Relaxed point defects in Sc6Ru5Sn (Immm)

Each is one defect in a periodic cell, named by the atoms that it adds and removes. Nearby atoms may have rearranged, and its site needn't be the most stable one. Unless it was free, the lattice is the bulk crystal's, which may come from another functional.

One Sc vacancy (Ru25Sc29Sn5), relaxed in r2SCAN:
59
Lattice="6.846 3.3066 -6.8196 6.846 3.3066 6.8196 -4.564 -13.2263 0" pbc="T T T"
Ru 2.279 -6.626 -4.613
Ru 6.85 0.019 -4.594
Ru 6.845 3.293 -4.493
Sc 4.526 -8.344 -4.413
Sc 4.576 -4.866 -4.448
Sc 4.573 -1.744 -4.445
Sc 4.565 1.717 -4.434
Sc 2.287 -5.089 -2.385
Sc 6.861 -5.038 -2.375
Sc 2.284 -1.587 -2.377
Sc 6.846 -1.547 -2.368
Sn 2.279 -8.275 -2.273
Ru 0.017 -6.641 -2.281
Ru 4.536 -6.642 -2.262
Ru 4.587 0.024 -2.26
Ru 9.123 0.023 -2.276
Sc 6.848 1.677 -2.277
Ru -0.029 -9.926 -2.215
Ru 4.572 -3.317 -2.18
Ru 9.155 3.304 -2.214
Sn -2.27 -9.934 0.015
Sc 0.147 -8.218 -0.006
Sc 4.394 -8.238 -0.005
Ru 6.827 -6.662 0.009
Ru -2.27 -6.626 0.002
Ru 2.27 -6.597 0.005
Sc 4.574 -5.182 0.024
Sc -0.015 -5.15 0.012
Sc 9.13 -5.148 0.003
Sn 2.305 -3.317 0.003
Sn 6.847 -3.334 0.02
Sc 0.002 -1.511 -0.008
Sc 4.569 -1.459 0.015
Sc 9.141 -1.468 0
Ru 2.296 0.018 0.015
Ru 6.858 -0.013 0.01
Sc 4.667 1.582 0.018
Sc 9.036 1.566 0.011
Sn 11.379 3.325 -0.004
Ru -0.049 -9.921 2.231
Ru 4.578 -3.315 2.205
Ru 9.169 3.296 2.23
Sc 2.279 -8.246 2.329
Ru 4.537 -6.655 2.289
Ru 0.016 -6.628 2.294
Ru 4.582 0.02 2.287
Ru 9.127 0.007 2.292
Sc 6.849 1.642 2.311
Sc 6.878 -5.053 2.411
Sc 2.282 -5.046 2.406
Sc 2.278 -1.581 2.387
Sc 6.848 -1.556 2.389
Sc 4.569 1.732 4.445
Sc 4.547 -8.362 4.455
Sc 4.567 -4.881 4.459
Sc 4.567 -1.745 4.455
Ru 6.846 3.293 4.515
Ru 2.28 -6.631 4.621
Ru 6.852 -0.001 4.614
